Relaxed structures from a DFT study of Ti at the coincidence interface of Rh(111) with N-terminated TiN(111)

They can include metastable forms and reference structures, such as a clean host or a free molecule. Learned potentials proposed many of the starting structures, and made any amorphous part.

A periodic cell (N52Rh95Ti40), relaxed in r2SCAN with the first 42 atoms held:
187
Lattice="10.7495 0 0 -5.3747 9.3093 0 -5.3747 3.1031 21.6533" pbc="T T T"
Ti 5.374 3.112 17.783
Ti -2.484 3.81 17.783
Ti 0.38 4.551 17.793
Ti 3.301 5.223 17.793
Ti -4.519 5.936 17.786
Ti -1.626 6.723 17.834
Ti 1.259 7.416 17.793
Ti -6.606 8.067 17.834
Ti -0.823 9.596 17.786
Ti -8.7 10.267 17.783
Ti -5.842 10.967 17.786
Ti -2.952 11.709 17.834
Ti -3.728 8.833 17.927
N 0.761 2.892 18.72
N 3.7 3.566 18.724
N -1.254 5.034 18.724
N 1.647 5.73 18.673
N -6.202 6.382 18.72
N -0.368 7.916 18.72
N 2.494 8.59 18.724
N -3.282 7.118 18.843
N -5.437 9.304 18.843
N -2.466 10.077 18.843
N -4.146 4.289 18.853
N 0.416 10.743 18.853
N -7.455 11.467 18.853
Rh -2.357 3.338 20.601
Rh 0.396 3.372 20.629
Rh 3.08 3.438 20.626
Rh -5.03 3.458 20.601
Rh -1.055 5.634 20.626
Rh -6.436 5.826 20.629
Rh -3.788 5.757 20.551
Rh -2.447 7.959 20.623
Rh 0.23 7.992 20.629
Rh -7.835 8.117 20.626
Rh -5.126 8.16 20.623
Rh -1.035 10.319 20.551
Rh -9.172 10.393 20.601
Rh -6.362 10.422 20.551
Rh -3.612 10.38 20.623
Rh 1.647 5.73 20.652
Rh 3.001 1.816 1.139
Rh 0.315 1.85 1.138
Rh 1.639 4.152 1.147
Rh -2.371 6.522 1.138
Rh 0.333 6.537 1.135
Rh 3.047 6.473 1.134
Rh 5.704 6.479 1.138
Rh -1.002 8.832 1.138
Rh 4.388 8.821 1.136
Rh 5.711 1.835 1.158
Rh 8.393 1.849 1.159
Rh 4.346 4.13 1.152
Rh -1.034 4.2 1.157
Rh 7.041 4.166 1.158
Rh -3.703 8.825 1.159
Rh 1.71 8.83 1.155
Rh -0.994 1.052 3.331
Rh 1.692 1.057 3.329
Rh 4.377 1.058 3.334
Rh -2.334 3.391 3.341
Rh 0.353 3.387 3.335
Rh 3.038 3.384 3.342
Rh 5.725 3.387 3.341
Rh -3.677 5.719 3.335
Rh -0.991 5.722 3.343
Rh 1.696 5.718 3.337
Rh 4.38 5.715 3.326
Rh -5.024 8.039 3.328
Rh -2.338 8.044 3.331
Rh 0.348 8.04 3.329
Rh 3.04 8.034 3.336
Rh 7.069 1.054 3.352
Rh -0.974 2.601 5.512
Rh 1.712 2.601 5.528
Rh 4.402 2.603 5.524
Rh 7.089 2.599 5.546
Rh -2.321 4.928 5.54
Rh 0.367 4.932 5.527
Rh 3.064 4.926 5.525
Rh 5.75 4.928 5.526
Rh -3.659 7.259 5.538
Rh -0.975 7.267 5.537
Rh 1.708 7.259 5.515
Rh 4.399 7.258 5.53
Rh -5.004 9.585 5.532
Rh -2.313 9.591 5.543
Rh 0.37 9.596 5.539
Rh 3.053 9.589 5.541
Rh 0.412 1.801 7.713
Rh 3.108 1.841 7.737
Rh -0.934 4.113 7.711
Rh 1.742 4.149 7.707
Rh -3.605 4.161 7.73
Rh 4.444 4.171 7.712
Rh -4.978 6.491 7.725
Rh -2.29 6.468 7.731
Rh 0.38 6.478 7.712
Rh 3.058 6.481 7.708
Rh -6.341 8.783 7.699
Rh -3.639 8.809 7.71
Rh -0.976 8.821 7.739
Rh 1.689 8.824 7.749
Rh -2.301 1.774 7.751
Rh 5.787 1.834 7.781
Rh 3.001 8.017 9.845
Rh -2.213 3.249 9.865
Rh 0.469 3.306 9.878
Rh 3.167 3.42 9.878
Rh 5.885 3.441 9.911
Rh -0.942 5.606 9.896
Rh 1.724 5.693 9.86
Rh 4.433 5.763 9.9
Rh -2.324 7.983 9.912
Rh 0.29 8.011 9.893
Rh -4.989 8.052 9.906
Rh -6.279 10.267 9.893
Rh -3.515 10.347 9.924
Rh -3.596 5.675 9.958
Rh -0.822 10.443 9.97
Ti 1.857 10.282 10.354
N -2.208 2.146 11.642
N -4.212 4.352 11.699
N -3.343 7.182 11.651
N 2.421 8.684 11.698
N -5.416 9.313 11.659
N -2.539 10.024 11.71
N 0.366 10.705 11.683
N 0.745 2.886 11.803
N 3.634 3.559 11.812
N -1.297 5.065 11.788
N 1.624 5.757 11.834
N 4.505 6.459 11.779
N -0.448 7.894 11.787
Ti 4.077 1.875 12.731
Ti 6.936 2.692 12.742
Ti -0.933 3.37 12.665
Ti 1.994 4.066 12.713
Ti 4.87 4.778 12.691
Ti -2.976 5.53 12.739
Ti -0.048 6.227 12.716
Ti 2.863 6.984 12.701
Ti -5.005 7.667 12.736
Ti -2.124 8.349 12.736
Ti -7.026 9.821 12.72
Ti -4.175 10.518 12.723
Ti 0.769 9.049 12.78
N 5.327 3.118 14.043
N -2.528 3.83 14.028
N -6.652 8.14 14.042
N 2.026 10.285 14.041
N -5.832 10.986 14.044
N 2.435 2.389 14.064
N 0.365 4.539 14.068
N 3.268 5.276 14.068
N -4.584 5.992 14.054
N -1.699 6.699 14.065
N 1.207 7.414 14.074
N -3.76 8.842 14.059
N -0.875 9.562 14.064
Ti -1.303 5.023 15.249
Ti 1.624 5.751 15.247
Ti -7.49 11.471 15.242
Ti 0.772 2.859 15.254
Ti 3.702 3.565 15.254
Ti -4.173 4.303 15.25
Ti -6.214 6.452 15.254
Ti -3.337 7.186 15.293
Ti -0.452 7.902 15.269
Ti 2.469 8.635 15.257
Ti -5.4 9.307 15.277
Ti -2.525 10.025 15.283
Ti 0.396 10.757 15.259
N 2.035 4.062 16.425
N -0.028 6.213 16.433
N 2.874 6.929 16.43
N -3.745 2.635 16.469
N -0.859 3.344 16.452
N 4.939 4.78 16.454
N -2.921 5.492 16.469
N -4.978 7.652 16.495
N -2.102 8.365 16.501
N 0.804 9.087 16.458
N -7.054 9.803 16.468
N -4.159 10.503 16.492
N -1.262 11.229 16.47

A periodic cell (N52Rh95Ti40), relaxed in r2SCAN with the first 42 atoms held:
187
Lattice="10.7495 0 0 -5.3747 9.3093 0 -5.3747 3.1031 21.6533" pbc="T T T"
Ti 5.374 3.112 17.783
Ti -2.484 3.81 17.783
Ti 0.38 4.551 17.793
Ti 3.301 5.223 17.793
Ti -4.519 5.936 17.786
Ti -1.626 6.723 17.834
Ti 1.259 7.416 17.793
Ti -6.606 8.067 17.834
Ti -0.823 9.596 17.786
Ti -8.7 10.267 17.783
Ti -5.842 10.967 17.786
Ti -2.952 11.709 17.834
Ti -3.728 8.833 17.927
N 0.761 2.892 18.72
N 3.7 3.566 18.724
N -1.254 5.034 18.724
N 1.647 5.73 18.673
N -6.202 6.382 18.72
N -0.368 7.916 18.72
N 2.494 8.59 18.724
N -3.282 7.118 18.843
N -5.437 9.304 18.843
N -2.466 10.077 18.843
N -4.146 4.289 18.853
N 0.416 10.743 18.853
N -7.455 11.467 18.853
Rh -2.357 3.338 20.601
Rh 0.396 3.372 20.629
Rh 3.08 3.438 20.626
Rh -5.03 3.458 20.601
Rh -1.055 5.634 20.626
Rh -6.436 5.826 20.629
Rh -3.788 5.757 20.551
Rh -2.447 7.959 20.623
Rh 0.23 7.992 20.629
Rh -7.835 8.117 20.626
Rh -5.126 8.16 20.623
Rh -1.035 10.319 20.551
Rh -9.172 10.393 20.601
Rh -6.362 10.422 20.551
Rh -3.612 10.38 20.623
Rh 1.647 5.73 20.652
Rh 0.295 1.84 1.138
Rh 2.983 1.806 1.139
Rh 1.618 4.141 1.133
Rh -2.391 6.513 1.137
Rh 0.314 6.527 1.133
Rh 3.03 6.461 1.132
Rh 5.686 6.47 1.138
Rh -1.021 8.824 1.138
Rh 4.371 8.811 1.136
Rh 5.692 1.824 1.168
Rh 8.373 1.838 1.16
Rh 4.33 4.118 1.157
Rh -1.057 4.19 1.155
Rh 7.022 4.155 1.161
Rh -3.722 8.815 1.16
Rh 1.693 8.819 1.154
Rh -1.023 1.035 3.332
Rh 1.655 1.04 3.33
Rh 4.341 1.04 3.34
Rh 7.041 1.034 3.349
Rh -2.363 3.372 3.346
Rh 0.32 3.371 3.331
Rh 2.995 3.369 3.342
Rh -3.708 5.702 3.333
Rh -1.022 5.702 3.342
Rh 1.66 5.696 3.33
Rh 4.344 5.697 3.323
Rh -5.056 8.022 3.334
Rh -2.371 8.025 3.325
Rh 0.317 8.018 3.325
Rh 3.009 8.013 3.337
Rh 5.688 3.371 3.352
Rh -1.026 2.564 5.532
Rh 1.661 2.568 5.534
Rh 4.355 2.571 5.543
Rh 7.041 2.572 5.541
Rh -2.369 4.901 5.538
Rh 0.318 4.902 5.524
Rh 3.016 4.902 5.522
Rh 5.703 4.895 5.512
Rh -3.708 7.235 5.539
Rh -1.025 7.245 5.529
Rh 1.665 7.242 5.523
Rh 4.361 7.233 5.533
Rh -5.053 9.55 5.545
Rh -2.363 9.565 5.525
Rh 0.32 9.568 5.529
Rh 3.006 9.563 5.528
Rh 0.343 1.754 7.727
Rh 3.007 1.803 7.731
Rh 5.679 1.808 7.742
Rh -0.999 4.08 7.719
Rh 1.676 4.119 7.709
Rh 7.091 4.117 7.731
Rh 4.376 4.155 7.713
Rh -2.357 6.433 7.715
Rh 0.318 6.444 7.707
Rh 3.007 6.451 7.696
Rh 5.719 6.456 7.72
Rh -3.729 8.749 7.747
Rh -1.061 8.775 7.733
Rh 1.638 8.764 7.711
Rh 8.413 1.727 7.756
Rh 4.373 8.735 7.756
Rh 4.372 5.754 9.849
Rh -2.272 3.188 9.929
Rh 0.402 3.276 9.886
Rh 3.082 3.401 9.892
Rh 5.778 3.409 9.884
Rh -3.642 5.613 9.948
Rh -1.004 5.572 9.879
Rh 1.666 5.669 9.86
Rh -2.409 7.94 9.884
Rh 0.241 7.964 9.899
Rh 2.925 8.01 9.895
Rh -3.633 10.293 9.926
Rh 1.581 10.3 9.891
Rh -6.319 10.171 9.953
Rh -1.019 10.395 9.963
Ti -5.018 7.889 10.221
N -3.432 7.241 11.6
N -2.051 2.205 11.73
N -4.181 4.387 11.659
N 4.616 6.552 11.72
N -5.395 9.312 11.684
N -2.519 10.054 11.683
N 0.376 10.727 11.674
N 0.785 2.893 11.808
N 3.661 3.585 11.796
N -1.274 5.108 11.798
N 1.65 5.76 11.837
N -0.426 7.916 11.786
N 2.525 8.608 11.776
Ti 6.994 2.676 12.608
Ti 4.105 1.896 12.722
Ti -0.865 3.43 12.693
Ti 2.032 4.074 12.72
Ti 4.91 4.803 12.66
Ti -2.949 5.557 12.733
Ti -0.011 6.263 12.718
Ti 2.916 6.954 12.703
Ti -2.093 8.377 12.728
Ti 0.854 9.091 12.68
Ti -7.015 9.86 12.732
Ti -4.146 10.539 12.744
Ti -4.979 7.68 12.909
N 5.366 3.132 14.01
N -2.508 3.851 14.022
N -0.852 9.575 14.043
N 2.047 10.297 14.02
N 2.465 2.402 14.063
N 0.394 4.561 14.082
N 3.307 5.283 14.062
N -4.56 5.996 14.062
N -1.685 6.722 14.053
N 1.23 7.429 14.069
N -6.628 8.147 14.084
N -3.729 8.866 14.081
N -5.8 10.996 14.062
Ti -2.099 2.192 15.236
Ti 3.715 3.573 15.249
Ti -4.162 4.322 15.221
Ti 2.497 8.628 15.248
Ti 0.415 10.764 15.227
Ti 0.794 2.877 15.266
Ti -1.28 5.051 15.256
Ti 1.643 5.753 15.251
Ti -6.2 6.449 15.274
Ti -3.308 7.201 15.306
Ti -0.43 7.92 15.252
Ti -5.379 9.325 15.31
Ti -2.513 10.036 15.281
N 2.054 4.07 16.431
N -0.011 6.227 16.431
N 2.884 6.937 16.436
N 0.815 9.1 16.447
N -3.736 2.64 16.455
N -0.852 3.357 16.452
N 4.957 4.775 16.455
N -2.909 5.496 16.468
N -4.964 7.659 16.506
N -2.08 8.374 16.501
N -7.05 9.816 16.467
N -4.146 10.513 16.502
N -1.241 11.234 16.461

A periodic cell (N52Rh95Ti40), relaxed in r2SCAN with the first 42 atoms held:
187
Lattice="10.7495 0 0 -5.3747 9.3093 0 -5.3747 3.1031 21.6533" pbc="T T T"
Ti 5.374 3.112 17.783
Ti -2.484 3.81 17.783
Ti 0.38 4.551 17.793
Ti 3.301 5.223 17.793
Ti -4.519 5.936 17.786
Ti -1.626 6.723 17.834
Ti 1.259 7.416 17.793
Ti -6.606 8.067 17.834
Ti -0.823 9.596 17.786
Ti -8.7 10.267 17.783
Ti -5.842 10.967 17.786
Ti -2.952 11.709 17.834
Ti -3.728 8.833 17.927
N 0.761 2.892 18.72
N 3.7 3.566 18.724
N -1.254 5.034 18.724
N 1.647 5.73 18.673
N -6.202 6.382 18.72
N -0.368 7.916 18.72
N 2.494 8.59 18.724
N -3.282 7.118 18.843
N -5.437 9.304 18.843
N -2.466 10.077 18.843
N -4.146 4.289 18.853
N 0.416 10.743 18.853
N -7.455 11.467 18.853
Rh -2.357 3.338 20.601
Rh 0.396 3.372 20.629
Rh 3.08 3.438 20.626
Rh -5.03 3.458 20.601
Rh -1.055 5.634 20.626
Rh -6.436 5.826 20.629
Rh -3.788 5.757 20.551
Rh -2.447 7.959 20.623
Rh 0.23 7.992 20.629
Rh -7.835 8.117 20.626
Rh -5.126 8.16 20.623
Rh -1.035 10.319 20.551
Rh -9.172 10.393 20.601
Rh -6.362 10.422 20.551
Rh -3.612 10.38 20.623
Rh 1.647 5.73 20.652
Rh 2.974 1.819 1.137
Rh 0.288 1.852 1.138
Rh 1.61 4.154 1.133
Rh -2.398 6.524 1.137
Rh 0.306 6.539 1.13
Rh 3.023 6.475 1.132
Rh 5.679 6.482 1.138
Rh -1.028 8.836 1.138
Rh 4.363 8.824 1.137
Rh 5.684 1.839 1.158
Rh 8.368 1.851 1.16
Rh 4.319 4.134 1.153
Rh -1.065 4.202 1.163
Rh 7.016 4.168 1.158
Rh -3.729 8.827 1.158
Rh 1.687 8.832 1.154
Rh -1.039 1.056 3.337
Rh 1.647 1.061 3.326
Rh 4.329 1.065 3.34
Rh 7.021 1.056 3.342
Rh -2.382 3.392 3.348
Rh 0.308 3.391 3.331
Rh 2.985 3.394 3.336
Rh 5.672 3.394 3.337
Rh -3.722 5.726 3.334
Rh -1.035 5.724 3.339
Rh 1.648 5.721 3.327
Rh 4.332 5.723 3.328
Rh -5.069 8.045 3.329
Rh -2.384 8.05 3.326
Rh 0.305 8.042 3.323
Rh 2.995 8.04 3.341
Rh -1.043 2.604 5.53
Rh 1.635 2.609 5.513
Rh 4.335 2.608 5.533
Rh 7.028 2.616 5.519
Rh -2.384 4.937 5.538
Rh 0.301 4.931 5.525
Rh 2.995 4.934 5.522
Rh 5.687 4.937 5.521
Rh -3.721 7.268 5.538
Rh -1.039 7.261 5.51
Rh 1.644 7.271 5.523
Rh 4.341 7.265 5.534
Rh -5.067 9.593 5.541
Rh -2.381 9.595 5.541
Rh 0.296 9.6 5.528
Rh 2.989 9.599 5.543
Rh 0.329 1.803 7.739
Rh 3.015 1.841 7.747
Rh 8.357 1.788 7.744
Rh 5.643 1.856 7.73
Rh -1.013 4.123 7.717
Rh -3.686 4.173 7.724
Rh 1.661 4.152 7.709
Rh 4.351 4.194 7.701
Rh -2.363 6.476 7.723
Rh 0.3 6.482 7.702
Rh 2.982 6.492 7.711
Rh 5.702 6.513 7.732
Rh -3.72 8.816 7.704
Rh 1.605 8.815 7.708
Rh 4.321 8.811 7.732
Rh -1.067 8.84 7.756
Rh 5.722 3.47 9.848
Rh -2.346 3.269 9.9
Rh 0.387 3.32 9.89
Rh 3.1 3.426 9.873
Rh -1.021 5.616 9.885
Rh 1.652 5.701 9.87
Rh 4.353 5.798 9.894
Rh -2.431 7.973 9.894
Rh 0.213 7.992 9.876
Rh -5.097 8.102 9.913
Rh 2.897 8.074 9.887
Rh -3.624 10.356 9.914
Rh 1.47 10.37 9.897
Rh -3.673 5.653 9.985
Rh -6.464 10.328 9.978
Ti -1.082 10.304 10.145
N -2.029 2.158 11.674
N -4.174 4.341 11.675
N -3.308 7.186 11.676
N -5.368 9.311 11.659
N -2.469 10.081 11.676
N 0.319 10.723 11.665
N 0.799 2.87 11.798
N 3.672 3.531 11.805
N -1.252 5.083 11.797
N 1.645 5.739 11.841
N 4.543 6.436 11.787
N -0.412 7.914 11.79
N 2.522 8.583 11.791
Ti 7.014 2.636 12.596
Ti -0.854 3.396 12.683
Ti 2.037 4.052 12.71
Ti 4.916 4.749 12.677
Ti -2.934 5.531 12.737
Ti -0.009 6.244 12.729
Ti 2.909 6.924 12.725
Ti -4.972 7.66 12.732
Ti -2.078 8.347 12.736
Ti 0.863 9.072 12.681
Ti -6.994 9.811 12.732
Ti -4.125 10.509 12.738
Ti 4.11 1.906 12.866
N 5.377 3.111 14.032
N -2.497 3.821 14.014
N 2.053 10.281 14.014
N 2.462 2.385 14.081
N 0.401 4.544 14.082
N 3.301 5.255 14.082
N -4.551 5.983 14.052
N -1.674 6.701 14.063
N 1.232 7.415 14.077
N -6.61 8.127 14.062
N -3.728 8.842 14.058
N -0.842 9.548 14.07
N -5.796 10.979 14.053
Ti -4.156 4.28 15.225
Ti 0.429 10.747 15.248
Ti -7.459 11.475 15.232
Ti 0.806 2.854 15.255
Ti 3.717 3.568 15.274
Ti -1.28 5.028 15.257
Ti 1.644 5.738 15.256
Ti -6.184 6.443 15.259
Ti -3.312 7.181 15.288
Ti -0.426 7.918 15.258
Ti 2.495 8.617 15.256
Ti -5.374 9.3 15.288
Ti -2.508 10.022 15.304
N -0.849 3.343 16.449
N 2.053 4.062 16.437
N -0.011 6.212 16.431
N 2.891 6.928 16.432
N -3.725 2.631 16.462
N 4.964 4.773 16.456
N -2.906 5.486 16.464
N -4.963 7.647 16.498
N -2.085 8.36 16.503
N 0.825 9.084 16.457
N -7.04 9.801 16.463
N -4.145 10.497 16.501
N -1.24 11.223 16.472

A periodic cell (N52Rh95Ti40), relaxed in r2SCAN with the first 42 atoms held:
187
Lattice="10.7495 0 0 -5.3747 9.3093 0 -5.3747 3.1031 21.6533" pbc="T T T"
Ti 5.374 3.112 17.783
Ti -2.484 3.81 17.783
Ti 0.38 4.551 17.793
Ti 3.301 5.223 17.793
Ti -4.519 5.936 17.786
Ti -1.626 6.723 17.834
Ti 1.259 7.416 17.793
Ti -6.606 8.067 17.834
Ti -0.823 9.596 17.786
Ti -8.7 10.267 17.783
Ti -5.842 10.967 17.786
Ti -2.952 11.709 17.834
Ti -3.728 8.833 17.927
N 0.761 2.892 18.72
N 3.7 3.566 18.724
N -1.254 5.034 18.724
N 1.647 5.73 18.673
N -6.202 6.382 18.72
N -0.368 7.916 18.72
N 2.494 8.59 18.724
N -3.282 7.118 18.843
N -5.437 9.304 18.843
N -2.466 10.077 18.843
N -4.146 4.289 18.853
N 0.416 10.743 18.853
N -7.455 11.467 18.853
Rh -2.357 3.338 20.601
Rh 0.396 3.372 20.629
Rh 3.08 3.438 20.626
Rh -5.03 3.458 20.601
Rh -1.055 5.634 20.626
Rh -6.436 5.826 20.629
Rh -3.788 5.757 20.551
Rh -2.447 7.959 20.623
Rh 0.23 7.992 20.629
Rh -7.835 8.117 20.626
Rh -5.126 8.16 20.623
Rh -1.035 10.319 20.551
Rh -9.172 10.393 20.601
Rh -6.362 10.422 20.551
Rh -3.612 10.38 20.623
Rh 1.647 5.73 20.652
Rh 2.973 1.825 1.138
Rh 0.289 1.857 1.138
Rh 1.609 4.161 1.132
Rh -2.399 6.532 1.138
Rh 0.307 6.546 1.131
Rh 3.022 6.48 1.132
Rh 5.678 6.489 1.138
Rh -1.029 8.841 1.138
Rh 4.363 8.83 1.138
Rh 5.684 1.846 1.159
Rh 8.367 1.856 1.16
Rh 4.32 4.139 1.155
Rh -1.066 4.208 1.155
Rh 7.015 4.175 1.16
Rh -3.729 8.833 1.171
Rh 1.686 8.839 1.155
Rh -1.042 1.069 3.336
Rh 1.645 1.076 3.332
Rh 4.33 1.078 3.336
Rh 7.022 1.07 3.346
Rh -2.381 3.406 3.345
Rh 0.305 3.405 3.325
Rh 2.984 3.405 3.339
Rh 5.673 3.404 3.345
Rh -3.723 5.732 3.336
Rh -1.035 5.733 3.338
Rh 1.647 5.73 3.334
Rh 4.331 5.73 3.325
Rh 2.99 8.049 3.339
Rh -5.072 8.054 3.332
Rh -2.382 8.058 3.332
Rh 0.304 8.052 3.324
Rh -1.043 2.618 5.528
Rh 1.641 2.607 5.51
Rh 4.333 2.626 5.544
Rh 7.021 2.625 5.541
Rh 0.301 4.949 5.523
Rh -2.385 4.952 5.544
Rh 2.993 4.953 5.523
Rh 5.684 4.954 5.528
Rh -3.725 7.282 5.542
Rh -1.054 7.293 5.509
Rh 1.645 7.284 5.523
Rh 4.351 7.286 5.509
Rh -5.072 9.604 5.542
Rh -2.388 9.609 5.542
Rh 0.298 9.613 5.529
Rh 2.989 9.609 5.545
Rh 0.32 1.827 7.728
Rh 8.365 1.807 7.741
Rh 2.984 1.875 7.731
Rh 5.639 1.872 7.741
Rh -1.012 4.147 7.713
Rh -3.691 4.201 7.74
Rh 1.653 4.195 7.716
Rh 4.344 4.22 7.712
Rh -2.362 6.498 7.732
Rh 0.311 6.49 7.716
Rh 2.971 6.504 7.716
Rh 5.689 6.532 7.728
Rh -3.728 8.832 7.718
Rh -1.07 8.829 7.727
Rh 1.604 8.821 7.714
Rh 4.316 8.816 7.732
Rh -2.329 3.299 9.896
Rh 0.381 3.352 9.888
Rh 3.062 3.494 9.886
Rh 5.737 3.502 9.894
Rh -0.996 5.619 9.887
Ti 1.647 5.73 9.92
Rh 4.337 5.822 9.889
Rh -2.421 7.999 9.918
Rh 0.219 8.013 9.889
Rh -5.107 8.117 9.918
Rh 2.872 8.074 9.887
Rh -3.662 10.384 9.918
Rh 1.527 10.387 9.899
Rh -3.669 5.705 9.987
Rh -6.466 10.345 9.984
Rh -1.052 10.447 9.982
N -2.018 2.156 11.677
N -4.174 4.344 11.676
N -3.312 7.171 11.663
N -5.377 9.305 11.664
N -2.495 10.025 11.664
N 0.384 10.693 11.678
N 0.802 2.872 11.796
N 3.659 3.545 11.804
N -1.252 5.081 11.805
N 4.543 6.429 11.796
N -0.406 7.891 11.796
N 2.533 8.567 11.805
N 1.646 5.73 11.854
Ti 7.022 2.628 12.592
Ti 4.117 1.864 12.737
Ti -0.849 3.393 12.684
Ti 2.037 4.032 12.74
Ti 4.919 4.739 12.683
Ti -2.936 5.524 12.74
Ti -0.019 6.242 12.741
Ti 2.92 6.918 12.741
Ti -4.971 7.65 12.738
Ti -2.083 8.349 12.738
Ti 0.868 9.062 12.685
Ti -6.991 9.803 12.739
Ti -4.132 10.501 12.736
N 5.375 3.102 14.021
N -2.495 3.816 14.02
N 2.06 10.275 14.021
N 2.469 2.377 14.067
N 0.402 4.535 14.089
N 3.304 5.25 14.09
N -4.55 5.976 14.055
N -1.669 6.694 14.067
N 1.234 7.405 14.089
N -6.61 8.12 14.068
N -3.728 8.833 14.058
N -0.843 9.551 14.055
N -5.791 10.973 14.056
Ti -4.146 4.281 15.232
Ti 0.424 10.747 15.232
Ti -7.462 11.473 15.232
Ti 0.796 2.846 15.265
Ti 3.72 3.554 15.261
Ti -1.274 5.023 15.261
Ti 1.647 5.73 15.265
Ti -6.18 6.434 15.264
Ti -3.307 7.18 15.288
Ti -0.426 7.909 15.264
Ti 2.494 8.614 15.261
Ti -5.37 9.295 15.288
Ti -2.506 10.025 15.288
N 2.058 4.055 16.435
N -0.011 6.212 16.435
N 2.892 6.925 16.436
N -3.728 2.627 16.46
N -0.848 3.34 16.454
N 4.964 4.766 16.454
N -2.907 5.484 16.466
N -4.96 7.644 16.5
N -2.082 8.36 16.5
N 0.823 9.085 16.454
N -7.04 9.798 16.465
N -4.142 10.494 16.5
N -1.238 11.219 16.466
